Relaxed structures: Fm-3m K2Se(111) on P63/mmc K3P(0001)

1 cell of K2Se(111) on 1 of K3P(0001), with [01-1] along [11-20]; the film is strained by +4.5% and +4.5% in the plane and −3.3% along its normal. The learned potential PET-MAD placed the film on the substrate, for up to three pairs of terminations. DFT then relaxed up to 6 Å on each side of the interface, with the rest of the substrate held and the rest of the film rigid, and the same atoms of each slab alone.

The interface (25 K, 5 P and 5 Se atoms), relaxed in r2SCAN+rVV10:
35
Lattice="5.6418 0 0 -2.8209 4.8859 0 0 0 57.6" pbc="T T F"
K 0.009 3.259 6.624
P 2.817 1.619 8.382
K -2.812 4.884 8.367
K -0.001 3.256 10.075
K 2.821 1.629 11.705
K 0 0 13.388
P 0 3.257 13.388
K 2.821 1.629 15.072
K 0 3.257 16.689
K 0 0 18.372
P 2.821 1.629 18.372
K 0 3.257 20.055
K 2.821 1.629 21.672
K 0 0 23.355
P 0 3.257 23.355
K 2.821 1.629 25.039
K 0 3.257 26.614
P 2.823 1.629 28.375
K 0.002 0.001 28.465
K -0.002 3.261 29.868
K 2.826 1.627 31.87
Se 0.006 3.254 33.021
K -2.813 4.882 33.989
K 0.012 3.25 36.268
Se -2.809 4.878 37.252
K 2.833 1.621 38.266
K -2.809 4.879 40.499
Se 2.832 1.62 41.514
K 0.012 3.25 42.528
K 2.833 1.621 44.762
Se 0.011 3.249 45.776
K -2.809 4.879 46.791
K 0.008 3.263 49.014
Se -2.808 4.876 50.061
K 2.83 1.621 51.02

The strained slab of Fm-3m K2Se(111) alone (10 K and 5 Se atoms), relaxed in r2SCAN+rVV10:
15
Lattice="5.6418 0 0 -2.8209 4.8859 0 0 0 32" pbc="T T F"
K 2.817 1.622 6.517
Se -0.014 3.242 7.469
K -2.819 4.881 8.494
K 0.013 3.245 10.744
Se -2.808 4.872 11.715
K 2.834 1.616 12.729
K -2.808 4.873 14.963
Se 2.833 1.615 15.977
K 0.013 3.245 16.992
K 2.834 1.616 19.225
Se 0.012 3.243 20.24
K -2.808 4.873 21.254
K 0.009 3.257 23.477
Se -2.807 4.871 24.524
K 2.832 1.616 25.483
